Relaxed structures from a DFT study of EtOH adsorbed on bare anatase TiO2(101)

They can include metastable forms and reference structures, such as a clean host or a free molecule. Learned potentials proposed many of the starting structures, and made any amorphous part.

A slab (C2H6O97Ti48), relaxed in r2SCAN+rVV10 with the first 36 atoms held:
153
Lattice="11.3252 0 0 0 10.2475 0 0 0 34" pbc="T T F"
O 3.773 1.525 5
O 7.548 1.525 5
O 11.323 1.525 5
O 1.885 6.649 5
O 5.661 6.649 5
O 9.436 6.649 5
O 1.886 3.627 5.66
O 5.661 3.627 5.66
O 9.436 3.627 5.66
O 3.773 8.751 5.66
O 7.548 8.751 5.66
O 11.323 8.751 5.66
Ti 3.774 3.12 5.878
Ti 7.549 3.12 5.878
Ti 11.324 3.12 5.878
Ti 1.886 8.243 5.878
Ti 5.661 8.243 5.878
Ti 9.436 8.243 5.878
Ti 3.773 0.345 6.408
Ti 7.548 0.345 6.408
Ti 11.323 0.345 6.408
O 3.773 5.083 6.402
O 7.548 5.083 6.402
O 11.323 5.083 6.402
Ti 1.885 5.469 6.408
Ti 5.66 5.469 6.408
Ti 9.435 5.469 6.408
O 1.886 10.207 6.402
O 5.661 10.207 6.402
O 9.436 10.207 6.402
O 3.773 2.171 7.378
O 7.549 2.171 7.378
O 11.324 2.171 7.378
O 1.886 7.295 7.378
O 5.661 7.295 7.378
O 9.436 7.295 7.378
O 3.774 10.167 8.449
O 7.548 10.166 8.448
O 11.323 10.167 8.449
O 1.885 5.035 8.461
O 5.659 5.038 8.452
O 9.437 5.038 8.452
Ti 3.772 1.673 9.318
Ti 7.548 1.672 9.32
Ti 11.324 1.672 9.319
Ti 1.885 6.778 9.321
Ti 5.661 6.792 9.322
Ti 9.436 6.792 9.322
O 1.886 2.071 9.373
O 5.66 2.072 9.37
O 9.436 2.072 9.37
O -0.001 7.189 9.371
O 3.772 7.189 9.371
O 7.548 7.192 9.369
O 7.548 3.565 9.95
O 1.885 8.688 9.932
O 5.66 8.688 9.936
O 9.436 8.688 9.937
O 3.772 3.564 9.953
O 11.324 3.564 9.953
Ti 1.885 3.946 10.021
Ti 5.66 3.952 9.994
Ti 9.436 3.952 9.994
Ti 0.002 9.071 9.984
Ti 3.769 9.069 9.982
Ti 7.548 9.074 9.985
O 0.003 0.611 10.843
O 3.768 0.611 10.843
O 7.547 0.61 10.84
O 5.662 5.733 10.845
O 9.434 5.733 10.845
O 1.885 5.728 10.852
O 0.002 8.654 11.947
O 3.768 8.653 11.945
O 1.885 3.518 11.994
O 5.655 3.529 11.967
O 9.44 3.53 11.966
O 7.548 8.655 11.953
Ti 3.77 0.2 12.793
Ti 7.547 0.193 12.805
Ti 11.324 0.197 12.8
Ti 1.884 5.286 12.821
Ti 5.661 5.311 12.818
Ti 9.434 5.312 12.818
O 1.885 0.576 12.879
O 5.659 0.584 12.854
O 9.435 0.584 12.853
O 3.77 5.692 12.86
O 7.547 5.695 12.863
O 11.324 5.693 12.861
O 7.547 2.073 13.432
O 1.885 7.192 13.43
O 5.661 7.193 13.421
O 9.434 7.194 13.423
O 3.772 2.063 13.465
O 11.323 2.064 13.464
Ti 5.661 2.472 13.492
Ti 9.434 2.472 13.489
Ti 0.002 7.588 13.465
Ti 3.767 7.585 13.46
Ti 7.547 7.596 13.475
Ti 1.884 2.455 13.569
O 3.787 9.342 14.328
O 11.306 9.345 14.332
O 7.547 9.35 14.341
O 1.884 4.231 14.379
O 5.655 4.232 14.36
O 9.435 4.231 14.36
O 5.685 1.99 15.435
O 9.412 1.988 15.433
O 3.787 7.1 15.416
O 7.544 7.101 15.427
O 11.317 7.102 15.413
O 1.882 1.983 15.506
Ti 0.008 8.955 16.346
Ti 3.767 8.963 16.321
O 1.883 9.352 16.317
Ti 1.884 3.791 16.413
Ti 5.65 3.818 16.406
Ti 9.437 3.816 16.404
O 3.768 4.212 16.414
O 7.543 4.206 16.411
O 11.321 4.203 16.411
Ti 7.549 8.929 16.386
O 5.666 9.32 16.37
O 9.431 9.325 16.367
Ti 5.671 1.033 16.926
Ti 9.424 1.029 16.923
Ti 0.003 6.172 16.919
Ti 3.759 6.183 16.931
Ti 7.544 6.158 16.93
O 3.796 0.531 17.109
O 11.299 0.531 17.142
Ti 1.887 1.021 17.093
O 7.548 0.517 17.172
O 1.881 5.669 17.154
O 5.65 5.669 17.165
O 9.437 5.662 17.158
O 5.651 2.632 17.809
O 9.441 2.63 17.81
O 0.03 7.785 17.782
O 3.699 7.808 17.786
O 7.552 7.761 17.804
O 1.88 2.669 17.865
H 2.389 9.342 18.888
O 1.989 10.216 19.03
H 0.066 1.786 19.611
H 0.11 9.522 19.581
C 0.929 10.097 20.018
C 0.495 1.226 20.443
H 1.337 1.794 20.84
H 1.341 9.535 20.86
H 11.06 1.136 21.221

A slab (C2H6O97Ti48), relaxed in r2SCAN+rVV10 with the first 36 atoms held:
153
Lattice="11.3252 0 0 0 10.2475 0 0 0 34" pbc="T T F"
O 3.773 1.525 5
O 7.548 1.525 5
O 11.323 1.525 5
O 1.885 6.649 5
O 5.661 6.649 5
O 9.436 6.649 5
O 1.886 3.627 5.66
O 5.661 3.627 5.66
O 9.436 3.627 5.66
O 3.773 8.751 5.66
O 7.548 8.751 5.66
O 11.323 8.751 5.66
Ti 3.774 3.12 5.878
Ti 7.549 3.12 5.878
Ti 11.324 3.12 5.878
Ti 1.886 8.243 5.878
Ti 5.661 8.243 5.878
Ti 9.436 8.243 5.878
Ti 3.773 0.345 6.408
Ti 7.548 0.345 6.408
Ti 11.323 0.345 6.408
O 3.773 5.083 6.402
O 7.548 5.083 6.402
O 11.323 5.083 6.402
Ti 1.885 5.469 6.408
Ti 5.66 5.469 6.408
Ti 9.435 5.469 6.408
O 1.886 10.207 6.402
O 5.661 10.207 6.402
O 9.436 10.207 6.402
O 3.773 2.171 7.378
O 7.549 2.171 7.378
O 11.324 2.171 7.378
O 1.886 7.295 7.378
O 5.661 7.295 7.378
O 9.436 7.295 7.378
O 3.774 10.167 8.449
O 7.549 10.165 8.448
O 11.323 10.167 8.449
O 1.886 5.035 8.46
O 5.66 5.038 8.452
O 9.437 5.038 8.452
Ti 0 1.672 9.319
Ti 3.773 1.673 9.318
Ti 7.549 1.672 9.32
Ti 1.885 6.778 9.321
Ti 5.662 6.792 9.322
Ti 9.436 6.792 9.322
O 1.886 2.071 9.373
O 5.661 2.072 9.37
O 9.437 2.072 9.371
O -0.001 7.189 9.371
O 3.773 7.189 9.37
O 7.549 7.192 9.369
O 7.549 3.565 9.949
O 1.886 8.688 9.932
O 5.661 8.688 9.937
O 9.437 8.688 9.937
O 0 3.564 9.953
O 3.773 3.564 9.953
Ti 1.886 3.947 10.019
Ti 5.661 3.952 9.994
Ti 9.437 3.952 9.993
Ti 0.002 9.071 9.984
Ti 3.77 9.069 9.982
Ti 7.549 9.074 9.985
O 0.004 0.611 10.843
O 3.769 0.61 10.843
O 7.549 0.609 10.84
O 5.663 5.733 10.845
O 9.434 5.733 10.845
O 1.885 5.729 10.852
O 0.004 8.653 11.948
O 3.769 8.652 11.946
O 1.886 3.518 11.993
O 5.657 3.529 11.966
O 9.442 3.529 11.965
O 7.549 8.654 11.953
Ti 0.001 0.197 12.8
Ti 3.773 0.198 12.795
Ti 7.55 0.192 12.805
Ti 1.885 5.286 12.823
Ti 5.662 5.311 12.818
Ti 9.435 5.311 12.817
O 1.887 0.575 12.88
O 5.661 0.582 12.854
O 9.437 0.583 12.853
O 0 5.692 12.86
O 3.772 5.692 12.858
O 7.549 5.694 12.863
O 7.549 2.072 13.428
O 1.886 7.192 13.432
O 5.662 7.193 13.422
O 9.435 7.193 13.424
O 0 2.063 13.464
O 3.774 2.063 13.462
Ti 5.663 2.471 13.49
Ti 9.436 2.471 13.488
Ti 0.003 7.587 13.465
Ti 3.769 7.584 13.461
Ti 7.549 7.596 13.476
Ti 1.887 2.457 13.565
O 3.79 9.34 14.329
O 7.55 9.348 14.342
O 11.309 9.343 14.332
O 1.885 4.232 14.379
O 5.655 4.231 14.36
O 9.437 4.23 14.359
O 5.69 1.988 15.432
O 9.41 1.987 15.43
O 3.787 7.096 15.416
O 7.547 7.098 15.428
O 11.317 7.099 15.415
O 1.89 1.986 15.502
Ti 0.009 8.953 16.344
Ti 3.772 8.956 16.325
O 1.888 9.346 16.318
Ti 1.881 3.786 16.418
Ti 5.651 3.814 16.405
Ti 9.438 3.813 16.404
O 3.768 4.205 16.419
O 7.545 4.203 16.41
O 11.322 4.202 16.409
Ti 7.552 8.924 16.387
O 5.669 9.314 16.371
O 9.434 9.319 16.37
Ti 5.675 1.029 16.923
Ti 9.428 1.028 16.92
Ti 0.004 6.171 16.923
Ti 3.76 6.177 16.93
Ti 7.546 6.154 16.93
O 3.801 0.529 17.1
O 11.302 0.531 17.123
Ti 1.893 1.014 17.079
O 7.551 0.513 17.171
O 1.882 5.664 17.159
O 5.652 5.665 17.164
O 9.439 5.659 17.16
O 5.655 2.627 17.807
O 9.443 2.626 17.808
O 0.038 7.785 17.785
O 3.703 7.799 17.786
O 7.553 7.756 17.805
O 1.866 2.657 17.868
H 2.3 9.321 18.913
O 1.974 10.231 19.012
H 0.066 9.664 19.6
C 0.899 0.012 19.982
H 0.598 1.058 20.029
H 1.705 8.705 21.236
C 1.383 9.746 21.315
H 2.217 0.096 21.685
H 0.572 9.789 22.044

A slab (C2H6O97Ti48), relaxed in r2SCAN+rVV10 with the first 36 atoms held:
153
Lattice="11.3252 0 0 0 10.2475 0 0 0 34" pbc="T T F"
O 3.773 1.525 5
O 7.548 1.525 5
O 11.323 1.525 5
O 1.885 6.649 5
O 5.661 6.649 5
O 9.436 6.649 5
O 1.886 3.627 5.66
O 5.661 3.627 5.66
O 9.436 3.627 5.66
O 3.773 8.751 5.66
O 7.548 8.751 5.66
O 11.323 8.751 5.66
Ti 3.774 3.12 5.878
Ti 7.549 3.12 5.878
Ti 11.324 3.12 5.878
Ti 1.886 8.243 5.878
Ti 5.661 8.243 5.878
Ti 9.436 8.243 5.878
Ti 3.773 0.345 6.408
Ti 7.548 0.345 6.408
Ti 11.323 0.345 6.408
O 3.773 5.083 6.402
O 7.548 5.083 6.402
O 11.323 5.083 6.402
Ti 1.885 5.469 6.408
Ti 5.66 5.469 6.408
Ti 9.435 5.469 6.408
O 1.886 10.207 6.402
O 5.661 10.207 6.402
O 9.436 10.207 6.402
O 3.773 2.171 7.378
O 7.549 2.171 7.378
O 11.324 2.171 7.378
O 1.886 7.295 7.378
O 5.661 7.295 7.378
O 9.436 7.295 7.378
O 7.548 10.165 8.448
O 11.323 10.166 8.45
O 1.886 5.035 8.459
O 5.659 5.039 8.451
O 9.437 5.039 8.451
O 3.774 10.166 8.451
Ti 0 1.673 9.319
Ti 3.772 1.671 9.321
Ti 7.548 1.672 9.32
Ti 1.887 6.78 9.321
Ti 5.66 6.792 9.322
Ti 9.436 6.793 9.321
O 1.886 2.07 9.374
O 5.66 2.071 9.371
O 9.437 2.071 9.37
O 0 7.19 9.37
O 3.772 7.19 9.371
O 7.548 7.192 9.368
O 7.548 3.565 9.948
O 1.886 8.688 9.935
O 5.66 8.688 9.938
O 9.436 8.688 9.937
O -0.001 3.564 9.951
O 3.772 3.564 9.951
Ti 1.886 3.947 10.016
Ti 5.66 3.952 9.993
Ti 9.436 3.952 9.991
Ti 0.002 9.069 9.984
Ti 3.77 9.072 9.987
Ti 7.548 9.073 9.984
O 0.003 0.61 10.844
O 3.769 0.61 10.845
O 7.549 0.607 10.84
O 5.663 5.733 10.844
O 9.434 5.733 10.843
O 1.886 5.728 10.851
O 0.002 8.651 11.948
O 1.886 3.517 11.991
O 5.653 3.529 11.963
O 9.442 3.53 11.961
O 3.77 8.652 11.951
O 7.548 8.651 11.953
Ti 0.002 0.196 12.796
Ti 3.771 0.192 12.806
Ti 7.547 0.189 12.805
Ti 1.888 5.286 12.823
Ti 5.661 5.31 12.816
Ti 9.435 5.312 12.815
O 1.885 0.575 12.878
O 5.659 0.577 12.857
O 9.438 0.577 12.857
O 0 5.692 12.857
O 3.772 5.692 12.86
O 7.548 5.693 12.862
O 7.548 2.073 13.413
O 1.886 7.19 13.431
O 5.661 7.191 13.427
O 9.435 7.192 13.425
O 3.773 2.062 13.463
O 11.323 2.061 13.462
Ti 5.661 2.469 13.485
Ti 9.434 2.469 13.481
Ti 0.004 7.582 13.463
Ti 3.769 7.586 13.47
Ti 7.548 7.594 13.476
Ti 1.886 2.458 13.559
O 3.779 9.34 14.338
O 7.547 9.345 14.342
O 11.319 9.338 14.333
O 1.886 4.231 14.378
O 5.658 4.228 14.357
O 9.444 4.229 14.356
O 5.701 1.984 15.425
O 9.389 1.989 15.42
O 3.775 7.093 15.417
O 7.55 7.091 15.428
O 11.315 7.093 15.418
O 1.887 1.984 15.498
Ti 11.321 8.954 16.327
Ti 1.885 3.778 16.422
Ti 5.659 3.806 16.399
Ti 9.445 3.811 16.397
O 0.003 4.202 16.413
O 3.772 4.188 16.414
O 7.554 4.197 16.406
Ti 3.774 8.94 16.359
Ti 7.544 8.913 16.389
O 1.888 9.334 16.361
O 5.668 9.307 16.371
O 9.426 9.304 16.369
Ti 5.675 1.024 16.916
Ti 9.418 1.023 16.904
Ti 7.551 6.146 16.929
Ti 0.011 6.174 16.932
Ti 3.767 6.159 16.923
O 3.805 0.537 17.091
O 11.289 0.536 17.062
Ti 1.895 1.002 17.06
O 7.548 0.502 17.172
O 5.659 5.65 17.155
O 1.887 5.657 17.165
O 9.445 5.656 17.164
O 5.661 2.622 17.803
O 9.451 2.618 17.799
O 7.548 7.746 17.807
O 0.051 7.795 17.791
O 3.753 7.767 17.787
O 1.88 2.643 17.87
H 1.445 9.354 18.933
O 1.842 10.236 19.006
H 11.007 1.594 19.618
H 10.745 10.19 20.231
C 1.476 0.594 20.268
H 2.053 1.517 20.307
C 11.319 0.864 20.365
H 1.823 10.177 21.063
H 11.084 1.263 21.354
